Relaxed structures: amorphous SiO2/HfO2 with an oxide layer of 50% Be and 50% Yb

Each slab has the added oxide between SiO2 below and HfO2 above. Learned potentials melted, quenched and relaxed it. DFT then relaxed only its middle, for up to 12 steps.

A slab (Be4Hf24O106Si24Yb4), relaxed in r2SCAN:
162
Lattice="10.5 0 0 0 10.5 0 0 0 28" pbc="T T F"
O 4.016 4.548 5.143
O 9.2 5.596 5.215
O 5.059 8.904 5.224
O 6.581 5.103 5.349
O 1.372 5.433 5.262
O 3.246 7.139 5.323
O 7.426 7.683 5.388
O 5.934 2.507 5.507
O 7.062 10.428 5.461
O 8.515 2.015 5.61
O 2.529 9.743 5.601
Si 2.9 5.617 5.73
O 0.161 3.307 5.783
Si 5.436 4.038 5.815
Si 7.759 6.128 5.797
O 0.315 0.647 5.913
Si 0.003 4.905 5.936
Si 3.629 8.592 5.894
Si 6.535 8.962 5.89
Si 7.073 1.446 6.041
Si 9.963 1.967 6.313
Si 1.467 10.311 6.686
O 5.168 4.098 7.43
O 2.956 5.472 7.356
O 7.894 6.068 7.408
O 0.84 8.974 7.405
O 10.377 5.223 7.535
O 3.792 8.636 7.53
O 6.391 8.9 7.529
O 7.075 1.338 7.659
O 2.117 0.875 7.76
O 9.82 1.981 7.933
O 5.305 6.587 7.889
O 4.625 1.343 8.239
Si 4.356 5.309 8.154
Si 5.158 8.145 8.272
Si 9.157 5.873 8.388
Si 6.057 1.787 8.828
Si 10.484 8.702 8.769
O 9.43 9.937 8.765
Si 3.149 1.298 8.941
O 9.709 7.307 8.897
Si 9.751 0.968 9.193
O 6.566 3.288 9.269
O 8.7 4.901 9.621
O 4.099 5.102 9.714
O 2.814 2.616 9.76
O 5.28 8.389 9.856
O 3.05 10.489 9.944
O 0.602 0.94 10.101
O 0.934 8.841 10.118
O 6.144 1.039 10.29
O 8.654 1.379 10.254
Si 7.388 4.227 10.293
Si 1.603 10.25 10.576
O 6.466 5.413 10.888
Si 4.841 5.343 11.139
Si 7.385 1.499 11.203
Si 5.107 8.21 11.465
O 7.649 3.171 11.557
O 4.374 6.766 11.708
Yb 2.69 3.196 11.789
O 4.077 9.308 12.04
O 4.513 4.156 12.142
O 1.672 10.46 12.217
O 6.449 8.204 12.353
O 1.848 4.853 12.589
O 7.4 0.952 12.697
O 3.999 1.522 12.721
O 10.092 1.579 13.147
Si 0.564 0.351 13.471
Be 0.944 8.346 13.467
Hf 8.342 2.485 13.647
Hf 3.538 10.176 13.644
O 10.411 9.385 13.693
Be 6.417 8.238 13.847
Si 4.743 2.361 13.955
O 6.178 3.145 14.018
O 8.713 4.537 14.051
O 2.275 8.218 14.112
Yb 2.599 5.416 14.406
O 1.787 0.747 14.528
O 3.471 3.212 14.525
Yb 6.56 5.354 14.512
O 5.154 9.046 14.613
O 4.694 6.29 14.797
O 7.408 7.458 14.785
O 4.843 0.968 14.884
O 0.62 3.549 14.919
Si 10.034 4.771 15.034
O 0.272 6.223 14.962
Be 5.764 10.316 15.307
O 8.34 2.031 15.487
Hf 1.978 2.469 15.952
Hf 4.293 7.691 16.223
Yb 1.052 8.054 16.22
O 2.624 6.659 16.304
O 6.777 10.061 16.388
O 9.382 4.467 16.539
O 6.543 4.72 16.513
O 2.552 4.231 16.568
Hf 7.915 8.282 16.639
O 2.949 9.301 16.567
O 9.741 9.251 16.597
Hf 7.77 3.06 17.076
O 6.088 7.55 17.115
O 0.917 1.195 17.261
O 3.417 1.854 17.41
O 5.985 2.159 17.529
Be 4.596 2.816 17.788
O 8.314 6.756 17.863
O 0.818 6.735 17.958
Hf 2.768 0.075 18.116
Hf 9.91 0.111 18.088
Hf 2.563 5.498 18.062
Hf 6.51 0.335 18.24
O 8.379 1.473 18.171
Hf 6.151 5.782 18.19
O 4.251 6.623 18.172
Hf 9.83 5.472 18.261
O 4.59 4.144 18.596
O 8.016 9.455 18.608
O 4.647 9.937 18.591
O 0.967 4.262 18.727
O 7.986 4.291 18.711
O 1.074 9.534 18.686
O 2.797 0.199 20.293
O 6.3 0.198 20.29
O 9.796 0.199 20.295
O 2.798 5.447 20.281
O 6.3 5.448 20.28
O 9.798 5.447 20.279
O 2.798 2.918 20.48
O 6.295 2.919 20.481
O 9.796 2.92 20.481
O 2.798 8.173 20.485
O 6.296 8.172 20.484
O 9.798 8.172 20.485
Hf 1.048 4.033 20.762
Hf 4.547 4.032 20.764
Hf 8.046 4.034 20.762
Hf 1.048 9.287 20.777
Hf 4.548 9.285 20.775
Hf 8.047 9.286 20.776
Hf 2.797 1.45 21.875
Hf 6.297 1.448 21.874
Hf 9.796 1.452 21.876
Hf 2.797 6.695 21.867
Hf 6.296 6.695 21.867
Hf 9.797 6.694 21.867
O 4.551 0.151 22.249
O 1.047 5.399 22.237
O 4.548 5.399 22.237
O 8.05 5.4 22.237
O 1.048 0.153 22.252
O 8.045 0.153 22.251
O 1.047 2.595 22.292
O 4.545 2.593 22.295
O 8.045 2.595 22.293
O 1.047 7.839 22.296
O 4.546 7.839 22.297
O 8.045 7.84 22.295

A slab (Be4Hf24O106Si24Yb4), relaxed in r2SCAN:
162
Lattice="10.5 0 0 0 10.5 0 0 0 29" pbc="T T F"
O 6.726 3.791 5.429
O 4.233 2.712 5.499
O 1.91 1.123 5.889
O 9.252 4.657 5.926
Si 5.255 3.833 6.114
O 4.84 5.424 6.093
O 0.233 6.815 6.242
O 0.331 9.541 6.264
Si 3.357 1.663 6.415
Si 7.985 3.82 6.457
O 4.16 0.255 6.643
O 8.543 8.26 6.718
O 8.288 2.269 6.776
Si 10.364 5.351 6.881
Si 10.164 8.204 6.878
Si 1.011 0.326 6.99
O 1.026 4.237 7.024
O 6.202 9.382 7.117
O 4.175 7.852 7.249
Si 4.406 6.244 7.459
Si 4.647 9.438 7.496
O 10.489 1.35 7.696
O 2.946 2.609 7.697
O 5.408 3.419 7.711
O 7.623 4.59 7.848
O 3.037 5.492 7.85
Si 7.622 9.087 7.771
Si 8.918 1.454 8.014
Si 2.288 4.052 8.025
O 8.337 10.475 8.108
O 1.908 10.267 8.214
O 9.9 5.67 8.413
O 10.433 8.205 8.492
Si 6.268 4.406 8.7
O 5.475 5.844 8.668
O 4.267 9.809 9.037
O 7.386 8.302 9.156
O 8.599 2.178 9.412
Si 10.288 6.881 9.419
O 1.901 3.945 9.581
Si 2.72 10.045 9.633
O 6.441 3.558 10.094
O 1.161 6.451 10.123
O 2.301 0.932 10.438
Si 7.651 2.604 10.625
O 9.216 7.189 10.579
Si 8.21 8.461 10.565
Si 1.497 4.986 10.742
O 2.449 8.939 10.767
O 9.117 9.811 10.807
O 7.502 1.208 11.47
O 10.305 1.685 11.511
O 0.265 4.426 11.566
Be 9.895 3.279 11.668
O 2.738 5.284 11.735
Si 1.475 1.306 11.769
O 8.38 3.471 11.79
Si 8.978 0.533 11.879
O 7.26 8.359 11.855
O 6.835 5.788 12.27
O 2.194 2.604 12.378
Yb 2.224 8.703 12.845
O 1.348 0.158 12.892
Si 7.295 7.145 12.931
O 4.739 3.183 13.141
Yb 6.647 3.982 13.188
Si 2.558 5.725 13.269
O 9.185 0.265 13.411
O 1.117 6.576 13.43
O 3.689 6.805 13.534
Si 3.235 2.989 13.583
O 8.81 7.043 13.661
O 0.339 8.805 14.132
Be 0.059 10.425 14.119
O 2.599 4.421 14.219
Si 10.317 7.295 14.225
O 6.316 7.517 14.177
Be 4.729 7.6 14.351
O 3.664 9.064 14.406
O 2.919 1.972 14.786
O 6.991 4.666 15.05
O 0.304 0.74 15.566
O 10.287 6.711 15.747
Si 4.081 9.202 15.949
Hf 1.441 2.265 16.026
Yb 7.066 6.364 15.983
O 4.87 0.076 16.146
O 0.267 3.915 16.071
O 4.825 7.67 16.072
Be 0.398 5.415 16.298
O 3.191 9.058 17.358
O 8.411 8.804 17.54
Yb 9.702 0.268 17.649
O 3.1 2.323 17.558
O 8.546 5.625 17.633
O 8.534 2.239 17.669
O 5.876 5.667 17.719
O 3.36 5.569 17.828
O 0.608 5.658 17.829
O 0.499 9.001 17.823
O 0.556 2.07 17.885
O 5.714 2.219 17.912
Hf 4.66 0.482 18.073
Hf 9.717 3.783 18.094
Hf 9.778 7.378 18.108
Hf 4.476 3.886 18.213
Hf 4.524 7.324 18.153
O 5.628 9.111 18.172
O 3.077 0.349 19.328
O 8.293 0.306 19.309
Hf 7.241 2.083 19.279
Hf 1.955 5.626 19.346
Hf 7.21 5.608 19.345
Hf 7.247 9.093 19.309
Hf 1.842 9.166 19.271
Hf 1.909 2.065 19.366
O 3.023 7.456 19.479
O 3.084 3.82 19.64
O 8.32 3.886 19.572
O 8.358 7.322 19.588
O 0.543 3.861 19.721
O 0.605 0.342 19.775
O 5.848 0.472 19.793
O 5.78 3.973 19.764
O 5.795 7.204 19.782
O 0.54 7.325 19.774
O 1.724 2.116 21.424
O 6.974 2.118 21.423
O 1.722 5.606 21.425
O 6.973 5.608 21.425
O 1.72 9.107 21.421
O 6.97 9.112 21.42
O 4.447 2.108 21.624
O 9.695 2.11 21.618
O 4.444 5.606 21.625
O 9.694 5.609 21.621
O 4.442 9.104 21.618
O 9.693 9.11 21.612
Hf 0.308 0.36 21.904
Hf 5.556 0.356 21.905
Hf 0.311 3.859 21.908
Hf 5.561 3.858 21.912
Hf 0.307 7.359 21.904
Hf 5.556 7.356 21.907
Hf 2.972 2.106 23.011
Hf 8.222 2.108 23.008
Hf 2.971 5.604 23.013
Hf 8.222 5.609 23.01
Hf 2.969 9.102 23.008
Hf 8.221 9.108 23.004
O 1.674 0.36 23.378
O 4.114 0.351 23.431
O 6.925 0.362 23.377
O 9.366 0.356 23.429
O 1.677 3.859 23.386
O 4.12 3.854 23.437
O 6.928 3.861 23.387
O 9.37 3.857 23.431
O 1.674 7.356 23.38
O 4.115 7.356 23.435
O 6.926 7.363 23.379
O 9.367 7.362 23.43

A slab (Be4Hf24O106Si24Yb4), relaxed in r2SCAN:
162
Lattice="10.5 0 0 0 10.5 0 0 0 29" pbc="T T F"
O 2.177 1.953 5.302
O 4.917 3.121 5.564
O 10.025 1.533 5.72
O 7.594 2.522 5.816
O 1.139 9.95 5.822
O 7.888 10.375 5.949
Si 1.027 1.058 6.08
Si 3.613 2.255 6.075
O 4.228 0.771 6.248
O 7.317 7.693 6.346
Si 8.544 1.323 6.364
Si 6.32 3.353 6.401
O 6.665 4.953 6.408
O 0.892 7.412 6.56
O 9.104 5.886 6.681
O 3.289 8.769 6.7
O 0.946 4.78 6.902
Si 1.653 8.799 6.869
Si 7.343 9.203 6.949
Si 7.544 6.204 6.988
Si 0.102 6.146 7.21
Si 4.272 9.977 7.218
O 5.803 9.532 7.34
O 3.107 3.1 7.375
O 1.308 1.248 7.685
O 6.145 2.661 7.879
Si 2.081 4.221 7.91
O 8.712 1.345 8.009
O 8.376 9.32 8.229
O 3.034 5.487 8.265
O 1.35 9.315 8.41
O 3.615 0.023 8.603
O 7.179 6.339 8.567
Si 2.012 0.276 8.797
O 10.498 6.438 8.79
Si 8.544 0.18 9.133
Si 5.456 3.24 9.281
O 5.269 4.853 9.272
O 1.591 3.651 9.376
Si 3.912 5.699 9.577
O 7.095 0.359 9.831
O 4.014 2.672 9.862
O 3.981 7.259 9.887
Si 7.315 6.888 10.118
O 9.738 0.024 10.161
O 1.694 0.784 10.273
Si 9.995 6.274 10.307
O 6.519 2.868 10.45
O 8.804 7.397 10.429
Si 2.708 3.405 10.536
O 9.334 4.831 10.488
O 6.292 8.083 10.501
O 3.274 4.947 10.921
Si 6.725 1.347 11.024
Si 4.797 7.936 11.121
Si 0.521 0.036 11.166
O 7.023 5.73 11.343
Be 8.211 4.683 11.438
O 1.12 9.049 11.419
O 0.526 6.562 11.544
O 4.08 9.264 11.61
O 5.443 0.895 11.831
O 8.07 1.481 11.904
O 2.188 2.956 11.972
O 4.855 6.839 12.333
O 0.248 0.78 12.503
Si 0.72 7.911 12.495
Be 6.056 5.872 12.599
Si 4.465 10.426 12.689
O 8.458 4.02 12.81
O 3.173 0.805 13.1
Si 8.073 2.474 13.149
O 9.846 8.388 13.206
Si 2.57 2.266 13.415
Yb 3.463 5.464 13.451
O 1.878 7.552 13.617
O 6.642 2.351 13.834
O 5.709 5.148 13.943
Be 0.266 1.063 13.965
O 3.751 3.267 14.015
O 5.122 9.822 13.993
O 9.274 2.085 14.159
O 1.574 5.046 14.22
Yb 10.141 4.444 14.285
O 1.297 2.22 14.376
O 7.183 8 14.886
Hf 9.026 8.57 14.999
O 10.03 6.579 15.121
Hf 5.447 3.067 15.168
O 10.466 10.472 15.174
Hf 1.478 6.697 15.493
O 3.554 6.105 15.709
O 7.94 10.436 15.734
Yb 6.001 6.48 15.762
Yb 5.939 9.909 15.845
Hf 8.99 1.593 16.062
O 9.901 3.591 16.131
O 4.758 1.503 16.181
O 7.28 2.631 16.377
O 5.182 4.435 16.695
O 7.531 5.551 16.794
O 1.843 8.201 16.864
O 9.616 8.621 16.944
O 1.463 5.145 17.027
Hf 0.824 10.09 17.005
O 5.601 8.147 17.11
O 0.02 1.426 17.403
O 2.611 0.252 17.49
Hf 3.38 4.995 17.534
Hf 0.442 3.449 17.768
Hf 7.191 3.993 17.819
Hf 4.114 1.34 18.115
O 2.528 3.104 18.239
O 5.807 0.18 18.317
O 9.019 3.251 18.494
O 5.552 2.896 18.605
O 3.483 6.439 18.915
Hf 2.248 8.231 18.903
Hf 9.292 8.177 18.864
O 0.528 9.42 18.945
Hf 5.886 8.612 18.979
Be 7.114 0.476 19.149
O 7.784 9.592 19.142
O 0.355 6.851 19.194
O 7.414 6.986 19.208
O 3.938 9.109 19.286
O 0.47 4.285 19.845
O 7.345 4.251 20.023
O 3.896 4.267 20.13
O 7.396 1.598 20.213
O 3.831 1.712 20.245
O 0.405 1.933 20.362
Hf 2.16 3.235 20.543
Hf 9.214 3.258 20.532
Hf 5.599 3.273 20.561
O 2.129 7.667 20.878
O 5.631 7.666 20.872
O 9.143 7.663 20.876
Hf 0.401 6.129 21.076
Hf 3.901 6.133 21.075
Hf 7.406 6.13 21.074
O 5.639 10.239 21.542
O 2.15 5.144 21.573
O 5.651 5.146 21.571
O 9.149 5.14 21.582
O 2.134 10.237 21.554
O 9.134 10.233 21.557
Hf 0.38 0.836 22.102
Hf 3.881 0.838 22.091
Hf 7.382 0.838 22.103
O 2.14 2.174 22.256
O 5.638 2.174 22.259
O 9.141 2.17 22.274
Hf 2.137 8.569 22.683
Hf 5.638 8.574 22.678
Hf 9.14 8.566 22.684
O 0.391 7.315 22.821
O 3.89 7.319 22.815
O 7.391 7.321 22.812
O 0.386 9.756 23.403
O 3.893 9.76 23.394
O 7.38 9.759 23.403

A slab (Be4Hf24O106Si24Yb4), relaxed in r2SCAN:
162
Lattice="10.5 0 0 0 10.5 0 0 0 28" pbc="T T F"
O 7.251 0.693 5.232
O 4.544 0.043 5.316
O 0.292 7.362 5.263
O 9.718 9.804 5.348
O 1.915 9.595 5.387
O 3.735 7.748 5.457
O 5.562 2.706 5.706
O 0.119 4.393 5.681
Si 0.486 8.895 5.832
Si 3.477 9.357 5.838
Si 5.759 1.071 5.869
Si 8.717 0.44 5.964
O 9.642 1.796 5.962
O 4.323 5.068 5.962
Si 0.344 5.976 6.159
Si 3.5 6.407 6.419
Si 5.507 4.121 6.578
O 1.92 6.02 6.637
Si 10.071 3.192 6.675
O 6.832 5.11 6.709
O 9.479 6.137 7.089
O 8.721 3.647 7.439
O 8.28 10.356 7.435
O 5.866 0.78 7.465
O 0.529 8.757 7.466
O 3.595 9.379 7.466
Si 8.234 5.179 7.576
O 4.152 6.838 7.846
O 0.654 3.058 7.891
O 6.113 8.684 7.852
O 5.189 3.599 8.086
Si 6.819 10.139 8.119
Si 4.563 8.34 8.27
O 0.574 0.648 8.462
Si 0.458 9.596 8.839
Si 1.255 1.974 9.036
O 7.938 5.782 9.042
O 2.768 1.239 9.403
O 1.81 9.245 9.624
Si 5.132 3.942 9.661
O 4.301 9.18 9.688
O 6.962 10.323 9.732
O 9.768 9.091 9.784
O 5.564 5.454 9.951
Si 3.01 10.225 10.037
Si 6.952 6.214 10.269
O 6.255 3.018 10.384
O 3.669 3.908 10.368
O 6.406 7.705 10.446
O 0.761 2.456 10.496
O 3.161 6.455 11.25
Si 7.16 10.09 11.32
O 9.807 4.396 11.427
Si 9.818 8.625 11.36
O 9.773 7.027 11.492
Yb 4.555 7.977 11.532
Si 3.245 4.91 11.621
O 7.589 5.693 11.672
O 3.1 10.063 11.657
Si 0.532 3.435 11.775
O 7.428 1.158 11.865
Si 6.294 2.41 11.875
O 8.45 9.324 11.925
O 4.866 1.856 12.234
O 1.861 4.238 12.157
Si 9.135 5.693 12.167
O 0.538 9.197 12.168
O 5.961 9.567 12.295
Be 1.724 9.996 12.432
O 4.295 4.755 12.881
O 0.134 2.581 13.139
O 6.993 3.248 13.084
O 5.211 7.226 13.422
O 1.701 0.572 13.493
O 9.388 5.592 13.745
Yb 3.824 1.167 13.824
Yb 8.243 1.595 13.953
Si 4.681 5.807 14.078
Si 0.923 1.702 14.331
Hf 6.042 8.995 14.293
Be 6.669 3.832 14.524
O 4.165 9.684 14.479
O 6.827 0.278 14.772
O 5.965 5.163 14.886
O 3.421 6.189 15.008
O 10.092 1.318 15.183
O 2.169 2.209 15.233
O 7.275 7.836 15.302
O 4.721 1.989 15.541
O 7.391 2.796 15.471
Yb 9.952 5.684 15.73
Be 3.833 9.297 15.943
O 2.345 8.877 16.422
O 4.843 8.117 16.47
Hf 6.46 1.434 16.725
O 10.134 3.827 16.705
Hf 6.51 6.731 16.718
O 1.298 5.95 16.846
O 8.321 0.266 16.943
O 8.196 5.681 16.884
Hf 3.106 6.846 16.908
O 4.668 10.488 16.941
Hf 3.328 1.652 17.043
Hf 9.731 1.798 17.195
O 4.782 5.682 17.173
O 1.297 0.951 17.517
O 5.17 2.485 17.923
O 7.958 2.554 17.933
O 2.791 3.288 17.987
O 10.194 8.58 18.03
O 6.829 8.136 18.204
Hf 1.542 9.408 18.231
Hf 1.169 4.518 18.344
Hf 8.448 9.452 18.435
Hf 4.622 4.28 18.533
Hf 8.387 4.394 18.46
Hf 4.979 9.263 18.495
O 3.192 8.172 18.625
O 0.084 2.826 18.826
O 6.528 0.126 18.901
O 3.146 0.295 18.945
O 6.558 5.16 18.919
O 2.952 5.535 18.938
O 10.029 0.449 19.012
O 10.015 5.492 19.001
Be 0.858 1.535 19.055
O 1.307 4.268 20.575
O 4.806 4.266 20.573
O 8.304 4.268 20.576
O 1.308 9.518 20.572
O 4.805 9.514 20.573
O 8.304 9.518 20.57
O 1.307 1.544 20.768
O 4.806 1.541 20.768
O 8.305 1.544 20.767
O 1.305 6.793 20.766
O 4.806 6.79 20.767
O 8.305 6.792 20.767
Hf 3.055 0.427 21.059
Hf 6.555 0.427 21.058
Hf 10.056 0.43 21.055
Hf 3.054 5.676 21.056
Hf 6.554 5.676 21.058
Hf 10.055 5.678 21.059
Hf 1.307 3.013 22.159
Hf 4.806 3.012 22.157
Hf 8.306 3.012 22.158
Hf 1.307 8.263 22.155
Hf 4.806 8.261 22.157
Hf 8.306 8.263 22.154
O 3.056 4.304 22.529
O 6.553 4.303 22.531
O 10.055 4.306 22.531
O 3.055 9.553 22.53
O 6.556 9.554 22.529
O 10.055 9.556 22.524
O 3.056 1.863 22.585
O 6.556 1.863 22.584
O 10.056 1.865 22.583
O 3.055 7.112 22.581
O 6.556 7.113 22.583
O 10.056 7.116 22.582

A slab (Be4Hf24O106Si24Yb4), relaxed in r2SCAN:
162
Lattice="10.5 0 0 0 10.5 0 0 0 28" pbc="T T F"
O 6.674 5.241 5.075
O 9.338 4.465 5.215
O 5.724 2.921 5.319
O 8.583 6.984 5.304
O 5.652 0.36 5.448
O 3.814 4.537 5.53
O 0.122 8.522 5.546
O 7.84 9.416 5.543
O 0.932 2.723 5.591
Si 8.158 5.497 5.704
O 5.369 8.294 5.695
O 1.144 0.239 5.789
Si 5.435 4.437 5.774
O 3.397 1.702 5.882
O 3.029 6.829 5.911
Si 9.041 8.372 5.96
Si 5.002 1.686 6.065
Si 6.322 9.556 6.109
Si 0.051 3.935 6.169
Si 1.845 1.586 6.292
O 1.177 5.092 6.391
O 2.973 9.179 6.436
Si 1.333 9.261 6.393
Si 2.759 5.348 6.492
Si 4.019 7.942 6.527
O 5.596 4.886 7.336
O 8.157 5.403 7.332
O 5.412 1.902 7.61
O 9.838 3.473 7.564
O 8.956 8.503 7.582
O 6.14 9.698 7.727
O 1.737 1.59 7.911
O 0.969 8.95 7.95
O 4.577 7.365 7.963
O 3.217 5.222 8.075
Si 8.679 4.283 8.382
Si 4.744 5.787 8.389
O 9.903 0.354 8.644
Si 9.995 9.21 8.595
O 7.448 3.324 8.84
Si 6.25 2.254 8.955
Si 0.669 1.285 9.112
Si 6.412 9.863 9.325
O 6.97 0.893 9.461
O 9.511 4.969 9.573
O 7.317 8.628 9.786
O 0.093 2.574 9.87
O 5.284 5.593 9.87
O 5.229 2.923 10.054
O 9.809 8.553 10.081
O 1.502 0.476 10.259
Si 10.459 4.053 10.527
O 5.24 9.896 10.47
O 1.488 4.621 10.697
Si 5.399 4.322 10.89
Si 8.421 8.185 10.901
O 8.245 6.732 11.501
Si 2.018 0.878 11.726
O 6.747 4.37 11.722
O 2.408 2.428 11.809
Si 2.45 4.026 11.849
O 9.678 3.923 11.896
O 4.035 4.531 11.853
O 3.379 0.031 12.033
Si 4.993 10.192 12.043
O 8.19 9.269 12.125
Be 7.857 5.423 12.161
O 2.449 7.152 12.734
O 5.758 0.885 12.848
O 1.127 0.318 12.943
O 4.904 8.862 13.001
Yb 8.617 2.891 13.293
O 2.016 4.555 13.304
Yb 2.582 9.039 13.521
O 8.071 4.979 13.697
Si 8.352 9.673 13.667
O 8.88 0.703 13.784
Hf 3.511 6.055 13.861
O 5.556 6.232 14.339
O 10.424 2.849 14.423
O 9.485 8.682 14.376
O 7.013 9.618 14.58
Yb 0.23 0.756 14.891
Hf 5.677 1.242 14.882
Hf 5.545 8.257 14.924
O 3.522 7.76 15.008
O 4.363 2.609 15.077
Hf 0.945 4.436 15.087
O 10.369 6.118 15.095
O 7.342 2.928 15.171
Hf 7.045 5.137 15.309
Si 9.427 7.409 15.436
O 1.708 9.759 15.383
O 4.483 10.234 15.416
O 2.968 4.946 15.52
O 7.833 6.989 15.635
Be 4.128 3.923 15.785
O 5.392 4.479 16.576
O 6.514 1.13 16.786
O 9.556 1.103 16.784
O 0.906 3.597 16.826
O 9.972 7.978 16.837
Hf 3.051 9.558 16.808
O 5.197 8.215 16.877
Hf 8.076 2.484 17.071
O 8.368 4.599 17.093
O 1.891 0.427 17.746
O 2.307 8.067 17.895
Be 8.134 5.802 18.121
Be 2.794 6.643 18.4
Hf 0.147 0.845 18.473
Yb 0.067 4.471 18.465
O 6.74 6.202 18.52
Hf 0.353 7.786 18.54
Hf 5.712 0.89 18.634
O 6.855 2.817 18.635
Hf 5.437 4.379 18.573
O 1.442 6.022 18.68
Hf 5.926 8.127 18.654
O 4.348 9.825 18.844
O 6.925 9.781 18.823
O 9.576 2.577 18.96
O 4.351 2.696 18.997
O 4.15 6.143 18.978
O 9.365 6.275 18.963
O 9.934 9.618 19.043
O 0.224 0.939 20.671
O 5.472 0.93 20.666
O 0.217 4.447 20.668
O 5.466 4.433 20.661
O 5.473 7.928 20.669
O 0.225 7.953 20.678
O 2.942 0.937 20.863
O 8.193 0.937 20.867
O 2.937 4.436 20.854
O 8.189 4.443 20.861
O 2.943 7.939 20.866
O 8.195 7.941 20.873
Hf 4.053 2.687 21.143
Hf 9.303 2.692 21.148
Hf 4.057 6.186 21.145
Hf 4.058 9.687 21.15
Hf 9.307 6.191 21.157
Hf 9.311 9.692 21.162
Hf 6.715 4.436 22.249
Hf 1.469 0.94 22.256
Hf 6.719 0.935 22.254
Hf 1.469 4.44 22.251
Hf 1.475 7.941 22.261
Hf 6.72 7.934 22.258
O 0.169 2.699 22.622
O 5.418 2.686 22.62
O 0.176 6.196 22.631
O 5.422 6.179 22.623
O 0.175 9.699 22.642
O 5.423 9.683 22.627
O 2.613 2.691 22.673
O 7.86 2.688 22.673
O 2.619 6.186 22.672
O 7.865 6.184 22.682
O 2.618 9.692 22.678
O 7.865 9.688 22.684

A slab (Be4Hf24O106Si24Yb4), relaxed in r2SCAN:
162
Lattice="10.5 0 0 0 10.5 0 0 0 28" pbc="T T F"
O 9.456 5.36 5.083
O 6.75 5.894 5.104
O 4.896 7.964 5.079
O 4.37 0.25 5.379
O 0.571 7.324 5.379
O 1.628 4.806 5.465
O 4.18 5.397 5.537
O 2.514 9.02 5.481
Si 5.356 6.507 5.698
O 6.089 2.103 5.846
O 3.513 2.834 5.824
Si 0.357 5.767 5.818
Si 4.083 9.208 5.803
O 0.042 10.028 5.833
Si 8.049 5.33 5.91
Si 1.043 8.726 6.04
Si 3.06 4.377 6.138
Si 4.574 1.642 6.197
O 7.927 3.803 6.418
O 8.487 1.21 6.615
Si 7.349 2.369 6.827
Si 9.803 0.37 7.037
O 8.207 6.273 7.23
O 5.62 6.753 7.28
O 0.142 5.611 7.439
O 4.476 9.098 7.384
O 1.114 8.47 7.632
O 0.369 1.413 7.742
O 4.504 1.344 7.802
O 2.906 4.525 7.761
Si 4.758 7.742 8.218
O 9.441 9.755 8.166
Si 9.351 6.058 8.344
O 6.78 2.412 8.363
O 3.315 7.041 8.384
Si 0.017 8.71 8.79
Si 5.512 1.627 9.023
Si 2.909 5.58 9.018
Si 0.858 1.802 9.192
O 9.684 7.399 9.174
O 1.286 3.313 9.358
O 8.862 4.97 9.415
O 2.138 0.883 9.533
O 5.501 8.131 9.597
O 5.93 0.241 9.748
O 1.572 5.651 9.988
O 4.775 2.539 10.143
O 6.361 4.705 10.099
O 3.961 5.07 10.135
O 0.877 9.191 10.125
O 10.115 1.553 10.204
Si 5.272 9.461 10.497
Si 7.866 4.592 10.636
O 3.635 9.651 10.629
Si 2.1 10.179 10.596
Si 5.043 4.052 10.741
Si 1.271 4.206 10.723
O 8.017 3.003 11.016
Si 9.517 2.53 11.364
O 10.318 3.961 11.418
O 2.274 3.618 11.818
O 7.968 5.498 11.944
O 5.757 9.383 12.036
O 1.802 0.373 12.06
O 5.104 3.677 12.339
O 9.593 1.653 12.679
Yb 3.454 2.225 12.753
Be 4.259 9.522 12.766
O 3.362 8.345 12.942
Hf 0.225 0.212 13.358
O 4.426 0.407 13.482
Si 7.867 5.743 13.556
O 0.806 8.589 13.618
O 9.033 6.798 13.838
Yb 6.478 0.071 13.938
O 8.861 10.007 13.929
O 1.873 6.225 13.964
Si 2.276 7.82 13.958
O 6.342 5.99 14.061
Be 10.046 7.802 14.131
O 8.081 4.324 14.4
O 3.454 3.464 14.495
Yb 5.76 3.97 14.458
O 0.67 1.19 14.885
O 6.62 1.887 14.981
Hf 1.883 4.586 15.051
O 0.098 3.819 15.27
O 2.809 8.089 15.473
O 7.14 9.038 15.472
Si 8.692 9.523 15.473
Be 9.058 4.186 15.585
O 9.828 8.345 15.648
O 8.892 0.216 16.581
Hf 0.275 2.156 16.62
O 8.765 2.986 16.747
O 5.269 3.47 16.709
O 2.049 3.33 16.776
O 8.974 5.602 16.761
O 1.734 5.848 16.765
O 1.958 0.889 16.987
O 5.09 6.393 17.018
Hf 6.862 2.088 17.058
Yb 7.023 7.414 17.142
O 5.249 0.807 17.249
Hf 10.419 7.101 17.25
Hf 3.31 7.445 17.26
Hf 3.639 2.062 17.388
O 1.42 8.271 17.899
O 8.967 8.14 18.034
O 3.871 9.144 18.055
Be 5.269 9.933 18.128
O 6.633 9.17 18.199
O 0.117 3.436 18.424
Hf 5.305 4.862 18.415
O 6.971 3.626 18.477
Hf 8.814 4.471 18.463
Hf 1.816 4.606 18.504
Hf 8.547 10.047 18.547
Hf 1.91 10.131 18.508
O 3.623 3.614 18.706
O 10.498 0.472 18.804
O 7.369 1.108 18.824
O 0.035 5.956 18.922
O 3.372 6.12 18.91
O 7.035 6.07 18.881
O 3.349 0.998 19.03
O 1.768 4.894 20.572
O 5.275 4.895 20.574
O 8.769 4.891 20.575
O 1.768 10.144 20.572
O 5.278 10.144 20.573
O 8.769 10.142 20.576
O 1.767 2.167 20.764
O 5.27 2.169 20.766
O 8.767 2.167 20.772
O 1.77 7.418 20.764
O 5.272 7.419 20.767
O 8.77 7.417 20.769
Hf 0.017 1.052 21.058
Hf 3.52 1.055 21.055
Hf 7.019 1.051 21.061
Hf 0.019 6.303 21.057
Hf 3.521 6.305 21.055
Hf 7.021 6.302 21.059
Hf 1.769 3.639 22.154
Hf 5.27 3.638 22.156
Hf 8.769 3.638 22.159
Hf 1.771 8.888 22.154
Hf 5.273 8.888 22.156
Hf 8.772 8.887 22.158
O 0.018 4.93 22.53
O 3.518 4.931 22.525
O 7.019 4.928 22.533
O 0.02 10.18 22.531
O 3.521 10.181 22.524
O 7.02 10.178 22.534
O 0.02 2.49 22.583
O 3.518 2.491 22.579
O 7.017 2.488 22.586
O 0.023 7.74 22.582
O 3.521 7.741 22.581
O 7.021 7.737 22.585
